Relaxed structures: P63mc GaN(11-20) on R-3c Fe2O3(01-12)

1 cell of GaN(11-20) on 1 of Fe2O3(01-12), with [0001] along [2-1-10]; the film is strained by −2.0% and −3.7% in the plane and +2.0% along its normal. The learned potential PET-MAD placed the film on the substrate, for up to three pairs of terminations. DFT then relaxed up to 6 Å on each side of the interface, with the rest of the substrate held and the rest of the film rigid, and the same atoms of each slab alone.

The interface (24 Fe, 24 Ga, 24 N and 36 O atoms), relaxed in r2SCAN+rVV10:
108
Lattice="4.9925 0 0 0 5.3997 0 0 0 53.76" pbc="T T F"
O 1.752 1.476 7.035
O 0.748 4.176 7.034
Fe 0.171 0.567 7.455
Fe 2.327 3.267 7.456
O 4.027 2.062 8.002
O 3.464 4.761 8.001
Fe 2.541 0.875 8.808
Fe 4.95 3.574 8.807
O 0.787 0.126 9.246
O 1.712 2.824 9.246
O 3.268 1.038 10.591
O 4.223 3.739 10.59
Fe 0.003 0.26 10.965
Fe 2.494 2.961 10.966
O 0.962 1.763 11.69
O 1.534 4.463 11.69
Fe 2.496 0.539 12.462
Fe 0 3.239 12.462
O 3.263 2.472 12.813
O 4.225 5.172 12.813
O 1.729 0.662 14.222
O 0.767 3.362 14.222
Fe 2.496 2.595 14.573
Fe 0 5.295 14.573
O 4.03 1.371 15.346
O 3.458 4.071 15.346
Fe 2.496 0.147 16.118
Fe 0 2.847 16.118
O 1.729 2.08 16.469
O 0.767 4.78 16.469
O 3.263 0.27 17.878
O 4.225 2.97 17.878
Fe 2.496 2.203 18.229
Fe 0 4.903 18.229
O 0.962 0.98 19.002
O 1.534 3.679 19.002
Fe 0 2.455 19.774
Fe 2.496 5.155 19.774
O 3.263 1.689 20.125
O 4.225 4.389 20.125
O 0.767 2.578 21.534
O 1.729 5.278 21.534
Fe 2.496 1.812 21.885
Fe 0 4.511 21.885
O 3.46 3.297 22.649
O 4.029 0.593 22.653
Fe 4.981 2.079 23.418
Fe 2.509 4.779 23.415
O 1.717 1.317 23.753
O 0.784 4.016 23.759
O 4.214 2.248 25.16
O 3.267 4.94 25.179
Fe 2.468 1.504 25.492
Fe 0.028 4.201 25.496
O 0.945 0.277 26.289
O 1.549 2.97 26.317
Fe 2.523 4.433 27.032
Fe 4.934 1.784 27.093
O 3.122 1.106 27.347
O 4.385 3.691 27.38
N 0.274 1.1 28.945
Ga 2.167 1.041 29.009
N 2.628 4.607 29.028
Ga 4.565 4.686 28.994
Ga 4.638 1.96 30.548
N 2.728 1.943 30.582
Ga 2.099 3.748 30.597
N 0.191 3.785 30.57
N 0.211 1.089 32.179
Ga 2.125 1.06 32.191
N 2.699 4.636 32.2
Ga 4.611 4.662 32.189
N 2.705 1.942 33.802
Ga 4.621 1.959 33.799
N 0.206 3.788 33.802
Ga 2.121 3.769 33.811
N 0.206 1.088 35.423
Ga 2.124 1.075 35.422
N 2.703 4.645 35.422
Ga 4.621 4.658 35.423
N 2.703 1.945 37.045
Ga 4.621 1.958 37.046
N 0.206 3.788 37.046
Ga 2.124 3.775 37.045
N 0.206 1.088 38.669
Ga 2.124 1.075 38.668
N 2.703 4.645 38.668
Ga 4.621 4.658 38.669
N 2.703 1.945 40.292
Ga 4.621 1.958 40.293
N 0.206 3.788 40.293
Ga 2.124 3.775 40.292
N 0.206 1.088 41.916
Ga 2.124 1.075 41.915
N 2.703 4.645 41.915
Ga 4.621 4.658 41.916
N 2.695 1.935 43.542
Ga 4.613 1.965 43.517
N 0.199 3.796 43.543
Ga 2.117 3.767 43.516
N 0.206 1.091 45.152
Ga 2.12 1.058 45.194
N 2.703 4.64 45.152
Ga 4.618 4.673 45.194
Ga 4.496 2.13 46.582
Ga 2 3.599 46.58
N 2.697 1.898 46.818
N 0.202 3.831 46.819

The strained slab of P63mc GaN(11-20) alone (24 Ga and 24 N atoms), relaxed in r2SCAN+rVV10:
48
Lattice="4.9925 0 0 0 5.3997 0 0 0 32" pbc="T T F"
N 0.207 1.147 7.043
N 2.704 4.628 7.042
Ga 2.011 0.933 7.26
Ga 4.507 4.842 7.26
N 2.713 1.965 8.705
Ga 4.627 1.993 8.662
N 0.217 3.81 8.705
Ga 2.131 3.783 8.661
N 0.208 1.119 10.319
Ga 2.124 1.089 10.338
N 2.704 4.657 10.318
Ga 4.621 4.687 10.338
N 2.709 1.967 11.944
Ga 4.625 1.981 11.94
N 0.213 3.809 11.945
Ga 2.129 3.796 11.94
N 0.211 1.11 13.562
Ga 2.128 1.097 13.561
N 2.708 4.667 13.561
Ga 4.625 4.68 13.562
N 2.708 1.967 15.184
Ga 4.625 1.98 15.185
N 0.211 3.81 15.185
Ga 2.128 3.797 15.184
N 0.211 1.11 16.809
Ga 2.128 1.097 16.807
N 2.708 4.667 16.807
Ga 4.625 4.68 16.808
N 2.708 1.967 18.431
Ga 4.625 1.98 18.432
N 0.211 3.81 18.432
Ga 2.128 3.797 18.431
N 0.211 1.11 20.055
Ga 2.128 1.097 20.054
N 2.708 4.667 20.054
Ga 4.625 4.68 20.055
N 2.7 1.957 21.682
Ga 4.618 1.987 21.656
N 0.203 3.818 21.682
Ga 2.122 3.789 21.655
N 0.211 1.113 23.291
Ga 2.125 1.08 23.334
N 2.708 4.662 23.291
Ga 4.622 4.695 23.334
Ga 4.501 2.152 24.721
Ga 2.005 3.621 24.719
N 2.702 1.92 24.957
N 0.207 3.853 24.958
